Relaxed point defects in ZnNi2Fe5Sb16 (P2/m)

Each is one defect in a periodic cell, named by the atoms that it adds and removes. Nearby atoms may have rearranged, and its site needn't be the most stable one. Unless it was free, the lattice is the bulk crystal's, which may come from another functional.

One Fe vacancy (Fe29Ni12Sb96Zn6, net moment 0.3 μB), relaxed in r2SCAN:
143
Lattice="0 -10.3894 0 -11.355 0 -0.0119 0.1101 0 -26.0706" pbc="T T T"
Zn -11.23 -10.383 -26.064
Zn -11.23 -6.933 -26.064
Zn -11.201 -3.463 -26.072
Ni -5.563 -3.463 -26.073
Sb -7.094 -8.658 -25.247
Sb -1.784 -8.658 -25.068
Sb -7.24 -5.212 -25.127
Sb -7.24 -1.714 -25.127
Sb -1.76 -5.182 -25.049
Sb -1.76 -1.744 -25.049
Sb -4.483 -10.379 -23.712
Sb -4.483 -6.937 -23.712
Sb -4.485 -3.463 -23.687
Sb -10.049 -10.184 -23.57
Sb -10.049 -7.131 -23.57
Sb -10.051 -3.463 -23.586
Fe -2.776 -8.658 -22.783
Fe -8.412 -5.305 -22.806
Fe -2.79 -5.2 -22.776
Fe -2.79 -1.726 -22.776
Fe -8.412 -1.621 -22.806
Sb -1.06 -10.385 -21.88
Sb -6.726 -10.249 -21.863
Sb -6.726 -7.067 -21.863
Sb -1.06 -6.93 -21.88
Sb -6.782 -3.463 -21.908
Sb -1.064 -3.463 -21.896
Sb -3.896 -8.658 -20.486
Sb -9.555 -5.198 -20.478
Sb -3.922 -5.229 -20.495
Sb -9.555 -1.728 -20.478
Sb -3.922 -1.697 -20.495
Sb -9.74 -8.658 -20.391
Fe -5.607 -10.368 -19.557
Fe -5.607 -6.948 -19.557
Fe -5.617 -3.463 -19.566
Ni 0.078 -3.463 -19.55
Ni 0.03 -6.853 -19.509
Ni 0.03 -0.073 -19.509
Sb -7.314 -8.658 -18.644
Sb -1.642 -8.658 -18.642
Sb -7.304 -5.232 -18.636
Sb -1.688 -5.158 -18.623
Sb -1.688 -1.768 -18.623
Sb -7.304 -1.694 -18.636
Sb -4.466 -6.926 -17.256
Sb -4.466 0 -17.256
Sb -10.149 -6.909 -17.222
Sb -10.119 -3.463 -17.234
Sb -4.47 -3.463 -17.222
Sb -10.149 -0.017 -17.222
Fe -8.428 -8.658 -16.345
Fe -2.786 -8.658 -16.298
Fe -8.412 -5.199 -16.338
Fe -2.797 -5.189 -16.29
Fe -8.412 -1.727 -16.338
Fe -2.797 -1.737 -16.29
Sb -1.111 -6.919 -15.492
Sb -1.096 -3.463 -15.507
Sb -1.111 -0.007 -15.492
Sb -6.714 -10.385 -15.423
Sb -6.714 -6.931 -15.423
Sb -6.724 -3.463 -15.417
Sb -9.397 -8.658 -14.045
Sb -3.958 -8.658 -13.984
Sb -9.396 -5.198 -14.047
Sb -3.96 -5.197 -13.979
Sb -9.396 -1.728 -14.047
Sb -3.96 -1.729 -13.979
Ni -5.634 -10.387 -13.039
Ni -5.634 -6.929 -13.039
Zn 0.045 -6.925 -13.034
Ni -5.633 -3.463 -13.039
Zn 0.048 -3.463 -13.039
Zn 0.045 -0.002 -13.034
Sb -7.31 -8.658 -12.1
Sb -7.309 -5.196 -12.1
Sb -7.309 -1.73 -12.1
Sb -1.866 -8.658 -12.04
Sb -1.866 -5.193 -12.039
Sb -1.866 -1.733 -12.039
Sb -4.538 -6.926 -10.666
Sb -4.542 -3.463 -10.664
Sb -4.538 0 -10.666
Sb -10.163 -6.926 -10.585
Sb -10.162 -3.463 -10.588
Sb -10.163 0 -10.585
Fe -8.479 -8.658 -9.781
Fe -8.479 -5.194 -9.781
Fe -8.479 -1.732 -9.781
Fe -2.845 -8.658 -9.746
Fe -2.846 -5.193 -9.745
Fe -2.846 -1.734 -9.745
Sb -6.798 -6.925 -8.859
Sb -1.125 -6.925 -8.855
Sb -6.8 -3.463 -8.852
Sb -1.122 -3.463 -8.856
Sb -6.798 -0.001 -8.859
Sb -1.125 -0.001 -8.855
Sb -9.608 -8.658 -7.451
Sb -3.935 -8.658 -7.454
Sb -3.935 -5.189 -7.453
Sb -3.935 -1.737 -7.453
Sb -9.607 -5.196 -7.447
Sb -9.607 -1.73 -7.447
Ni -11.322 -10.388 -6.535
Ni -11.322 -6.928 -6.535
Fe -5.643 -6.923 -6.526
Ni -11.319 -3.463 -6.534
Fe -5.648 -3.463 -6.522
Fe -5.643 -0.003 -6.526
Sb -7.352 -8.658 -5.607
Sb -1.681 -8.658 -5.606
Sb -7.356 -5.195 -5.595
Sb -1.677 -5.194 -5.607
Sb -7.356 -1.731 -5.595
Sb -1.677 -1.733 -5.607
Sb -10.172 -10.384 -4.196
Sb -10.172 -6.931 -4.196
Sb -4.476 -6.916 -4.203
Sb -10.162 -3.463 -4.197
Sb -4.496 -3.463 -4.19
Sb -4.476 -0.011 -4.203
Fe -8.438 -8.658 -3.321
Fe -2.807 -8.658 -3.277
Fe -8.451 -5.202 -3.299
Fe -2.797 -5.183 -3.279
Fe -8.451 -1.724 -3.299
Fe -2.797 -1.744 -3.279
Sb -1.13 -6.924 -2.454
Sb -1.11 -3.463 -2.462
Sb -1.13 -0.002 -2.454
Sb -6.739 -6.921 -2.396
Sb -6.766 -3.463 -2.376
Sb -6.739 -0.005 -2.396
Sb -9.402 -8.658 -1.008
Sb -9.436 -5.222 -1.001
Sb -3.94 -5.154 -0.959
Sb -3.94 -1.772 -0.959
Sb -9.436 -1.705 -1.001
Sb -3.987 -8.658 -0.947
Ni -5.621 -6.859 -0.057
Ni -5.621 -0.067 -0.057

One Ni vacancy (Fe30Ni11Sb96Zn6), relaxed in r2SCAN:
143
Lattice="0 -10.3894 0 -11.355 0 -0.0119 0.1101 0 -26.0706" pbc="T T T"
Sb -7.155 -5.195 -25.169
Sb -7.238 -8.817 -25.106
Sb -1.819 -8.665 -25.077
Sb -1.833 -5.195 -25.093
Sb -1.819 -1.724 -25.077
Sb -7.238 -1.572 -25.106
Sb -4.49 -6.94 -23.714
Sb -4.49 -3.45 -23.714
Sb -10.082 -6.921 -23.627
Sb -10.082 -3.469 -23.627
Sb -10.11 0 -23.607
Sb -4.454 0 -23.536
Fe -8.426 -8.658 -22.796
Fe -2.761 -8.641 -22.755
Fe -8.389 -5.195 -22.823
Fe -2.791 -5.195 -22.789
Fe -8.426 -1.731 -22.796
Fe -2.761 -1.748 -22.755
Sb -6.719 -6.936 -21.858
Sb -1.045 -6.903 -21.881
Sb -6.719 -3.453 -21.858
Sb -1.045 -3.487 -21.881
Sb -1.058 0 -21.869
Sb -6.8 0 -21.816
Sb -9.563 -8.642 -20.46
Sb -3.874 -8.611 -20.458
Sb -9.536 -5.195 -20.477
Sb -3.905 -5.195 -20.49
Sb -3.874 -1.778 -20.458
Sb -9.563 -1.747 -20.46
Ni -11.267 -6.901 -19.554
Fe -5.592 -6.92 -19.559
Ni -11.267 -3.488 -19.554
Fe -5.592 -3.469 -19.559
Ni -11.265 0 -19.551
Fe -5.582 0 -19.546
Sb -7.293 -8.618 -18.626
Sb -1.618 -8.648 -18.624
Sb -7.284 -5.195 -18.634
Sb -1.652 -5.195 -18.643
Sb -7.293 -1.771 -18.626
Sb -1.618 -1.741 -18.624
Sb -4.46 -6.926 -17.26
Sb -4.46 -3.463 -17.26
Sb -10.118 -6.923 -17.226
Sb -10.118 -3.467 -17.226
Sb -10.114 0 -17.226
Sb -4.442 0 -17.209
Fe -8.401 -8.654 -16.334
Fe -2.768 -8.651 -16.298
Fe -8.4 -5.195 -16.332
Fe -2.777 -5.195 -16.305
Fe -8.401 -1.736 -16.334
Fe -2.768 -1.738 -16.298
Sb -1.087 -6.918 -15.499
Sb -1.087 -3.471 -15.499
Sb -1.085 0 -15.5
Sb -6.697 -6.925 -15.419
Sb -6.697 -3.464 -15.419
Sb -6.712 0 -15.415
Sb -9.389 -8.656 -14.046
Sb -3.94 -8.657 -13.984
Sb -9.38 -5.195 -14.042
Sb -3.952 -5.195 -13.987
Sb -9.389 -1.734 -14.046
Sb -3.94 -1.732 -13.984
Ni -5.622 -6.933 -13.041
Zn 0.055 -6.922 -13.035
Ni -5.622 -3.456 -13.041
Zn 0.055 -3.468 -13.035
Ni -5.622 0 -13.041
Zn 0.055 0 -13.035
Sb -7.304 -8.657 -12.098
Sb -7.293 -5.195 -12.095
Sb -7.304 -1.732 -12.098
Sb -1.855 -8.656 -12.037
Sb -1.865 -5.195 -12.041
Sb -1.855 -1.734 -12.037
Sb -4.548 -6.925 -10.664
Sb -4.548 -3.464 -10.664
Sb -4.533 0 -10.668
Sb -10.158 -6.918 -10.584
Sb -10.158 -3.471 -10.584
Sb -10.16 0 -10.582
Fe -8.477 -8.651 -9.784
Fe -8.468 -5.195 -9.778
Fe -2.844 -5.195 -9.751
Fe -8.477 -1.738 -9.784
Fe -2.844 -8.654 -9.749
Fe -2.844 -1.736 -9.749
Sb -1.126 -6.923 -8.857
Sb -1.126 -3.467 -8.857
Sb -6.803 0 -8.873
Sb -1.131 0 -8.857
Sb -6.785 -6.926 -8.822
Sb -6.785 -3.463 -8.822
Sb -9.627 -8.648 -7.458
Sb -3.951 -8.618 -7.457
Sb -3.951 -1.772 -7.457
Sb -9.627 -1.742 -7.458
Sb -9.593 -5.195 -7.439
Sb -3.96 -5.195 -7.449
Fe -5.652 -6.92 -6.524
Ni 0.023 -6.901 -6.528
Fe -5.652 -3.47 -6.524
Ni 0.023 -3.488 -6.528
Fe -5.663 0 -6.537
Ni 0.021 0 -6.532
Sb -7.37 -8.611 -5.625
Sb -1.682 -8.642 -5.623
Sb -7.34 -5.195 -5.592
Sb -1.709 -5.195 -5.605
Sb -7.37 -1.778 -5.625
Sb -1.682 -1.747 -5.623
Sb -4.444 0 -4.267
Sb -10.199 -6.903 -4.201
Sb -4.526 -6.936 -4.224
Sb -10.199 -3.486 -4.201
Sb -4.526 -3.453 -4.224
Sb -10.187 0 -4.214
Fe -2.819 -8.658 -3.286
Fe -8.484 -8.641 -3.328
Fe -8.454 -5.195 -3.293
Fe -2.855 -5.195 -3.259
Fe -8.484 -1.748 -3.328
Fe -2.819 -1.731 -3.286
Sb -1.163 -6.921 -2.455
Sb -1.163 -3.469 -2.455
Sb -6.791 0 -2.547
Sb -1.134 0 -2.476
Sb -6.754 -6.94 -2.369
Sb -6.754 -3.45 -2.369
Sb -4.007 -8.817 -0.976
Sb -9.426 -8.665 -1.006
Sb -9.412 -5.195 -0.99
Sb -9.426 -1.725 -1.006
Sb -4.007 -1.572 -0.976
Sb -4.09 -5.195 -0.914
Ni -5.677 -7.073 -0.006
Zn 0 -6.924 0
Zn 0 -3.465 0
Ni -5.677 -3.316 -0.006
Zn 0 0 0

One Zn vacancy (Fe30Ni12Sb96Zn5), relaxed in r2SCAN:
143
Lattice="0 -10.3894 0 -11.355 0 -0.0119 0.1101 0 -26.0706" pbc="T T T"
Sb -1.733 -8.901 -25.092
Sb -7.257 -8.662 -25.149
Sb -7.267 -5.195 -25.141
Sb -1.725 -5.195 -25.111
Sb -7.257 -1.727 -25.149
Sb -1.733 -1.488 -25.092
Sb -4.452 -6.933 -23.729
Sb -4.452 -3.456 -23.729
Sb -10.103 0 -23.671
Sb -4.493 0 -23.7
Sb -10.088 -6.932 -23.626
Sb -10.088 -3.457 -23.626
Fe -8.404 -8.667 -22.816
Fe -2.766 -8.67 -22.787
Fe -8.412 -5.195 -22.816
Fe -2.742 -5.195 -22.827
Fe -8.404 -1.723 -22.816
Fe -2.766 -1.719 -22.787
Sb -6.704 -6.922 -21.878
Sb -1.055 -6.931 -21.897
Sb -6.704 -3.467 -21.878
Sb -1.055 -3.459 -21.897
Sb -6.722 0 -21.854
Sb -1.048 0 -21.867
Sb -9.546 -8.665 -20.484
Sb -3.891 -8.659 -20.492
Sb -9.545 -5.195 -20.481
Sb -3.886 -5.195 -20.509
Sb -9.546 -1.724 -20.484
Sb -3.891 -1.73 -20.492
Ni -11.267 -6.93 -19.572
Fe -5.585 -6.922 -19.569
Ni -11.267 -3.459 -19.572
Fe -5.585 -3.467 -19.569
Ni -11.268 0 -19.55
Fe -5.586 0 -19.561
Sb -1.634 -5.195 -18.656
Sb -7.285 -8.656 -18.639
Sb -1.636 -8.659 -18.642
Sb -7.286 -5.195 -18.641
Sb -7.285 -1.733 -18.639
Sb -1.636 -1.73 -18.642
Sb -4.458 -6.925 -17.267
Sb -4.458 -3.464 -17.267
Sb -4.459 0 -17.263
Sb -10.117 -6.926 -17.24
Sb -10.117 -3.463 -17.24
Sb -10.116 0 -17.227
Fe -8.401 -8.656 -16.336
Fe -2.774 -8.656 -16.307
Fe -8.403 -5.195 -16.338
Fe -2.772 -5.195 -16.313
Fe -8.401 -1.733 -16.336
Fe -2.774 -1.733 -16.307
Sb -1.087 -6.925 -15.509
Sb -1.087 -3.465 -15.509
Sb -1.09 0 -15.503
Sb -6.696 -6.925 -15.423
Sb -6.696 -3.464 -15.423
Sb -6.698 0 -15.421
Sb -9.386 -8.656 -14.045
Sb -3.944 -8.657 -13.989
Sb -9.386 -5.195 -14.046
Sb -3.942 -5.195 -13.991
Sb -9.386 -1.734 -14.045
Sb -3.944 -1.733 -13.989
Ni -5.623 -6.924 -13.041
Zn 0.055 -6.925 -13.035
Ni -5.623 -3.466 -13.041
Zn 0.055 -3.464 -13.035
Ni -5.623 0 -13.041
Zn 0.055 0 -13.035
Sb -7.301 -8.657 -12.094
Sb -7.303 -5.195 -12.091
Sb -7.301 -1.733 -12.094
Sb -1.859 -8.656 -12.037
Sb -1.859 -5.195 -12.037
Sb -1.859 -1.734 -12.037
Sb -4.549 -6.925 -10.659
Sb -4.549 -3.464 -10.659
Sb -4.547 0 -10.661
Sb -10.159 -6.925 -10.573
Sb -10.159 -3.465 -10.573
Sb -10.155 0 -10.579
Fe -8.471 -8.656 -9.775
Fe -8.473 -5.195 -9.769
Fe -8.471 -1.733 -9.775
Fe -2.844 -8.656 -9.746
Fe -2.842 -5.195 -9.744
Fe -2.844 -1.733 -9.746
Sb -1.129 0 -8.855
Sb -6.787 -6.925 -8.815
Sb -1.128 -6.926 -8.843
Sb -6.787 -3.464 -8.815
Sb -1.128 -3.463 -8.843
Sb -6.786 0 -8.819
Sb -9.609 -8.659 -7.44
Sb -3.96 -8.656 -7.443
Sb -9.611 -5.195 -7.426
Sb -3.959 -5.195 -7.442
Sb -9.609 -1.73 -7.44
Sb -3.96 -1.733 -7.443
Fe -5.66 -6.922 -6.513
Ni 0.022 -6.93 -6.51
Fe -5.66 -3.467 -6.513
Ni 0.022 -3.459 -6.51
Fe -5.659 0 -6.522
Ni 0.023 0 -6.532
Sb -7.354 -8.659 -5.59
Sb -1.699 -8.665 -5.599
Sb -7.359 -5.195 -5.574
Sb -1.7 -5.195 -5.601
Sb -7.354 -1.73 -5.59
Sb -1.699 -1.724 -5.599
Sb -10.191 -6.931 -4.185
Sb -4.541 -6.922 -4.204
Sb -10.191 -3.459 -4.185
Sb -4.541 -3.467 -4.204
Sb -10.197 0 -4.215
Sb -4.523 0 -4.228
Fe -8.479 -8.67 -3.295
Fe -2.841 -8.667 -3.266
Fe -8.503 -5.195 -3.255
Fe -2.834 -5.195 -3.267
Fe -8.479 -1.719 -3.295
Fe -2.841 -1.723 -3.266
Sb -1.157 -6.932 -2.456
Sb -1.157 -3.457 -2.456
Sb -6.793 -6.933 -2.353
Sb -6.793 -3.456 -2.353
Sb -6.752 0 -2.382
Sb -1.142 0 -2.411
Sb -9.512 -8.901 -0.99
Sb -9.52 -5.195 -0.971
Sb -9.512 -1.488 -0.99
Sb -3.987 -8.662 -0.933
Sb -3.978 -5.195 -0.941
Sb -3.987 -1.727 -0.933
Zn 0 -7.097 0
Ni -5.677 -6.925 -0.006
Ni -5.677 -3.465 -0.006
Zn 0 -3.293 0
Ni -5.678 0 -0.006

One Sb vacancy (Fe30Ni12Sb95Zn6, net moment 1.4 μB), relaxed in r2SCAN:
143
Lattice="0 -10.3894 0 -11.355 0 -0.0119 0.1101 0 -26.0706" pbc="T T T"
Sb -7.245 -8.658 -25.143
Sb -1.797 -8.658 -25.075
Sb -7.244 -5.197 -25.137
Sb -1.802 -5.185 -25.073
Sb -7.244 -1.729 -25.137
Sb -1.802 -1.742 -25.073
Sb -4.477 -6.925 -23.705
Sb -4.489 -3.463 -23.7
Sb -4.477 -0.001 -23.705
Sb -10.103 -6.924 -23.619
Sb -10.102 -3.463 -23.618
Sb -10.103 -0.002 -23.619
Fe -8.417 -8.658 -22.82
Fe -2.785 -8.658 -22.783
Fe -8.419 -5.194 -22.811
Fe -2.79 -5.189 -22.782
Fe -8.419 -1.732 -22.811
Fe -2.79 -1.737 -22.782
Sb -6.736 -6.923 -21.891
Sb -1.073 -6.921 -21.891
Sb -6.742 -3.463 -21.876
Sb -1.067 -3.463 -21.886
Sb -6.736 -0.003 -21.891
Sb -1.073 -0.005 -21.891
Sb -9.576 -8.658 -20.498
Sb -3.883 -8.658 -20.488
Sb -9.556 -5.193 -20.475
Sb -3.89 -5.184 -20.491
Sb -9.556 -1.733 -20.475
Sb -3.89 -1.742 -20.491
Fe -5.584 -6.917 -19.563
Ni 0.075 -6.921 -19.553
Fe -5.584 -0.009 -19.563
Ni 0.075 -0.005 -19.553
Fe -5.601 -3.463 -19.542
Ni 0.082 -3.463 -19.546
Sb -7.279 -8.658 -18.718
Sb -1.643 -8.658 -18.636
Sb -7.305 -5.2 -18.616
Sb -1.645 -5.195 -18.633
Sb -7.305 -1.727 -18.616
Sb -1.645 -1.731 -18.633
Sb -4.457 -10.381 -17.223
Sb -10.153 -6.913 -17.236
Sb -4.457 -6.934 -17.223
Sb -10.118 -3.463 -17.218
Sb -4.464 -3.463 -17.21
Sb -10.153 -0.013 -17.236
Fe -8.383 -8.658 -16.387
Fe -2.774 -8.658 -16.299
Fe -8.427 -5.227 -16.315
Fe -2.773 -5.202 -16.295
Fe -8.427 -1.699 -16.315
Fe -2.773 -1.724 -16.295
Sb -1.078 -10.371 -15.477
Sb -1.078 -6.945 -15.477
Sb -1.085 -3.463 -15.507
Sb -6.714 -10.388 -15.364
Sb -6.714 -6.927 -15.364
Sb -6.747 -3.463 -15.404
Sb -3.917 -8.658 -13.977
Sb -9.395 -5.319 -14.026
Sb -3.947 -5.167 -13.988
Sb -3.947 -1.759 -13.988
Sb -9.395 -1.607 -14.026
Zn -11.16 -3.463 -13.11
Ni -5.587 -6.912 -13.028
Zn -0.043 -6.798 -13.006
Ni -5.654 -3.463 -13.035
Zn -0.043 -0.129 -13.006
Ni -5.587 -0.015 -13.028
Sb -7.302 -8.658 -12.201
Sb -1.792 -8.658 -12.061
Sb -7.305 -5.207 -12.096
Sb -7.305 -1.719 -12.096
Sb -1.878 -5.037 -12.03
Sb -1.878 -1.889 -12.03
Sb -4.518 -10.388 -10.673
Sb -4.518 -6.928 -10.673
Sb -10.169 -6.913 -10.629
Sb -10.147 -3.463 -10.586
Sb -4.564 -3.463 -10.64
Sb -10.169 -0.013 -10.629
Fe -8.463 -8.658 -9.861
Fe -2.812 -8.658 -9.772
Fe -8.472 -5.204 -9.79
Fe -8.472 -1.722 -9.79
Fe -2.849 -5.179 -9.732
Fe -2.849 -1.747 -9.732
Sb -6.789 -10.387 -8.88
Sb -6.789 -6.929 -8.88
Sb -1.115 -6.914 -8.867
Sb -6.814 -3.463 -8.851
Sb -1.115 -0.012 -8.867
Sb -1.12 -3.463 -8.842
Sb -9.61 -8.658 -7.463
Sb -3.93 -8.658 -7.471
Sb -9.603 -5.199 -7.454
Sb -3.94 -5.204 -7.452
Sb -9.603 -1.727 -7.454
Sb -3.94 -1.722 -7.452
Fe -5.65 -10.378 -6.538
Ni -11.322 -6.924 -6.543
Fe -5.65 -6.938 -6.538
Ni -11.318 -3.463 -6.529
Fe -5.649 -3.463 -6.527
Ni -11.322 -0.002 -6.543
Sb -7.361 -8.658 -5.605
Sb -1.681 -8.658 -5.619
Sb -7.355 -5.205 -5.6
Sb -1.684 -5.194 -5.604
Sb -7.355 -1.721 -5.6
Sb -1.684 -1.732 -5.604
Sb -4.5 -10.388 -4.205
Sb -10.173 -6.926 -4.203
Sb -4.5 -6.927 -4.205
Sb -10.168 -3.463 -4.197
Sb -4.499 -3.463 -4.191
Sb -10.173 0 -4.203
Fe -8.453 -8.658 -3.312
Fe -2.82 -8.658 -3.28
Fe -8.45 -5.198 -3.308
Fe -2.82 -5.196 -3.272
Fe -8.45 -1.729 -3.308
Fe -2.82 -1.73 -3.272
Sb -1.136 -10.387 -2.47
Sb -1.136 -6.929 -2.47
Sb -1.135 -3.463 -2.468
Sb -6.758 -10.387 -2.39
Sb -6.758 -6.929 -2.39
Sb -6.765 -3.463 -2.385
Sb -9.442 -8.658 -1.02
Sb -3.993 -8.658 -0.955
Sb -9.439 -5.201 -1.015
Sb -3.998 -5.194 -0.951
Sb -9.439 -1.725 -1.015
Sb -3.998 -1.732 -0.951
Ni -5.674 -10.387 -0.012
Ni -5.674 -6.928 -0.012
Zn -0.002 -6.924 -0.003
Zn -11.344 -3.463 -0.017
Ni -5.678 -3.463 -0.009
Zn -0.002 -0.002 -0.003
